Relaxed point defects in MgLa2Sb2 (I4/mmm)

Each is one defect in a periodic cell, named by the atoms that it adds and removes. Nearby atoms may have rearranged, and its site needn't be the most stable one. Unless it was free, the lattice is the bulk crystal's, which may come from another functional.

One La vacancy (La19Mg10Sb20), relaxed in r2SCAN:
49
Lattice="9.2109 -4.6055 0 -4.6055 -9.2109 0 11.5137 -20.7246 -14.7574" pbc="T T T"
Sb 11.514 -29.936 -12.527
Sb 6.909 -25.33 -12.545
Sb 11.514 -25.33 -12.547
Sb 16.12 -25.329 -12.549
Sb 11.516 -20.724 -12.525
La 9.212 -27.625 -12.098
La 13.824 -27.633 -12.103
La 9.214 -23.025 -12.08
La 13.806 -23.025 -12.098
La 9.213 -18.432 -12.098
La 6.908 -16.117 -9.051
La 11.513 -25.327 -9.046
La 6.909 -20.722 -9.044
La 11.514 -20.723 -8.976
La 11.515 -16.118 -9.046
Sb 9.212 -13.814 -8.954
Sb 9.209 -23.026 -8.927
Sb 4.604 -18.421 -8.942
Sb 9.21 -18.42 -8.942
Sb 13.817 -18.419 -8.941
Sb 6.901 -20.714 -5.801
Sb 6.914 -16.134 -5.804
Sb 11.524 -16.115 -5.801
Sb 6.897 -11.524 -5.802
La 9.244 -18.453 -5.716
La 4.572 -18.395 -5.717
Sb 2.303 -16.121 -5.671
La 4.576 -13.852 -5.716
La 9.211 -13.819 -5.737
La 4.634 -9.18 -5.707
La 6.9 -16.112 -2.674
La 2.298 -11.522 -2.674
La 6.914 -11.506 -2.674
La 2.31 -6.913 -2.673
Sb -0.001 -9.21 -2.218
Sb 4.616 -13.808 -2.139
Sb 4.595 -9.222 -2.134
Sb 9.218 -9.22 -2.136
Sb 4.598 -4.595 -2.136
Mg 6.905 -9.107 -0.122
Mg 4.711 -6.906 -0.124
Mg 6.913 -4.708 -0.123
Mg -0.103 -2.305 -0.126
Mg 4.607 -11.516 -0.018
Mg -2.331 -9.211 -0.002
Mg 2.328 -9.212 -0.003
Mg -0.001 -6.883 -0.006
Mg 2.302 -4.603 -0.018
Mg 4.605 -2.327 -0.004

One Mg vacancy (La20Mg9Sb20), relaxed in r2SCAN:
49
Lattice="9.2109 -4.6055 0 -4.6055 -9.2109 0 11.5137 -20.7246 -14.7574" pbc="T T T"
Sb 11.514 -29.934 -12.533
Sb 6.908 -25.298 -12.54
Sb 11.504 -25.337 -12.543
Sb 16.129 -25.322 -12.546
Sb 11.513 -20.755 -12.543
La 9.161 -27.641 -12.107
La 13.812 -27.632 -12.093
La 9.211 -23.028 -12.086
La 13.819 -23.029 -12.094
La 9.26 -18.412 -12.106
La 11.51 -25.33 -9.035
La 6.911 -20.722 -9.037
La 11.515 -20.733 -9.037
Sb 9.211 -18.419 -8.963
Sb 13.815 -18.421 -8.963
La 6.909 -16.118 -9.044
La 11.513 -16.108 -9.03
Sb 9.211 -23.027 -8.943
Sb 4.606 -18.427 -8.948
Sb 9.21 -13.811 -8.945
Sb 6.907 -20.72 -5.809
Sb 2.302 -16.119 -5.814
Sb 6.909 -16.125 -5.813
Sb 11.515 -16.12 -5.794
Sb 6.908 -11.517 -5.795
La 4.602 -18.425 -5.72
La 9.215 -18.422 -5.723
La 4.606 -13.828 -5.727
La 9.21 -13.818 -5.714
La 4.604 -9.203 -5.72
La 6.913 -16.12 -2.665
La 2.353 -11.505 -2.65
La 6.859 -11.523 -2.652
La 2.3 -6.906 -2.663
La 6.908 -6.907 -2.671
Sb 4.605 -13.848 -2.217
Sb 0 -9.213 -2.224
Sb 4.606 -9.181 -2.214
Sb 9.201 -9.219 -2.212
Sb 4.615 -4.599 -2.215
Mg 0.081 -11.49 0
Mg 6.809 -9.278 -0.001
Mg -2.388 -9.172 -0.001
Mg 2.388 -9.25 0.001
Mg -0.081 -6.932 0
Mg 4.623 -6.863 0
Mg 2.303 -4.605 0
Mg 7.008 -4.539 0.001
Mg -0.018 -2.348 0

One Sb vacancy (La20Mg10Sb19), relaxed in r2SCAN:
49
Lattice="9.2109 -4.6055 0 -4.6055 -9.2109 0 11.5137 -20.7246 -14.7574" pbc="T T T"
Mg 16.122 -32.317 -14.692
Mg 9.132 -29.935 -14.695
Mg 18.503 -25.323 -14.685
Mg 11.515 -22.943 -14.681
Sb 11.491 -29.929 -12.525
Sb 6.895 -25.355 -12.521
Sb 11.528 -25.304 -12.522
Sb 16.142 -25.339 -12.522
La 9.281 -27.577 -12.137
La 13.816 -27.636 -12.116
La 9.142 -23.085 -12.132
La 13.87 -23.095 -12.122
La 9.154 -18.356 -12.125
La 11.514 -25.326 -9.051
La 11.509 -16.123 -9.05
Sb 9.225 -23.019 -8.967
La 6.911 -20.727 -9.049
Sb 4.595 -18.407 -8.962
Sb 9.221 -18.438 -8.963
Sb 13.797 -18.435 -8.977
La 6.905 -16.116 -9.049
Sb 9.208 -13.815 -8.96
La 11.512 -20.728 -8.865
Sb 6.91 -20.728 -5.816
Sb 2.298 -16.125 -5.759
Sb 6.912 -16.121 -5.813
Sb 11.506 -16.117 -5.813
Sb 6.915 -11.507 -5.812
La 4.615 -18.429 -5.701
La 9.204 -18.418 -5.7
La 4.611 -13.809 -5.715
La 9.21 -13.815 -5.729
La 4.595 -9.22 -5.702
La 6.899 -16.106 -2.655
La 2.31 -11.528 -2.653
La 6.895 -11.519 -2.655
La 2.305 -6.906 -2.667
La 6.924 -6.898 -2.611
Sb 4.608 -13.812 -2.338
Sb -0.012 -9.201 -2.2
Sb 4.594 -9.228 -2.201
Sb 9.224 -9.199 -2.202
Sb 4.613 -4.614 -2.2
Mg -0.002 -11.515 -0.013
Mg 2.294 -9.222 -0.012
Mg 6.909 -9.213 -0.013
Mg -0.006 -6.901 -0.011
Mg 4.611 -6.92 -0.002
Mg 2.31 -4.595 -0.008
